Relaxed structures: CuBi with Pd on 1 of 12 Cu sites

The cell and atoms relaxed within their starting symmetry. The learned potential PET-MAD chose the sites of any additives.

The crystal (Bi12Cu11Pd), relaxed in r2SCAN:
24
Lattice="6.695 0.0056 0.0507 2.6811 8.844 -0.1133 1.3979 3.785 9.0947" pbc="T T T"
Cu 2.732 8.84 -0.07
Bi 7.033 6.626 -0.031
Bi 3.68 6.228 0.096
Cu 5.068 8.606 0.891
Cu 7.433 9.486 1.503
Cu 7.113 1.536 2.074
Bi 1.702 3.878 2.839
Bi 3.023 7.91 2.931
Bi 5.047 3.427 3.048
Cu 5.395 10.099 2.954
Bi 6.376 7.478 3.147
Cu 7.721 9.806 3.97
Cu 10.055 10.726 4.474
Cu 2.984 2.792 5.083
Bi 4.353 5.138 5.848
Cu 8.023 11.333 5.931
Bi 5.735 9.179 6.017
Bi 7.745 4.767 6.076
Bi 9.067 8.746 6.203
Cu 3.689 11.123 6.941
Cu 6.025 11.966 7.453
Pd 5.745 4.112 8.105
Bi 7.144 6.433 8.967
Bi 3.744 6.022 9.05
